Relaxed surfaces of SiSe (Pnma)

Miller indices refer to the conventional cell with roughly a = 4.0 Å, b = 3.5 Å, c = 14.1 Å. A slab's termination, or an adsorbate's site, needn't be the most stable one. Unless it was free, the lattice is the bulk crystal's, which may come from another functional.

A (001) slab (4 Se and 4 Si atoms), relaxed in r2SCAN+rVV10:
8
Lattice="3.5063 0 0 0 3.9686 0 0 0 25.1743" pbc="T T F"
Se 0.877 3.01 6.961
Si 2.63 2.782 8.43
Si 2.63 0.798 9.712
Se 0.877 1.021 11.186
Se 2.63 2.948 13.989
Si 0.877 3.171 15.463
Si 0.877 1.186 16.744
Se 2.63 0.959 18.214
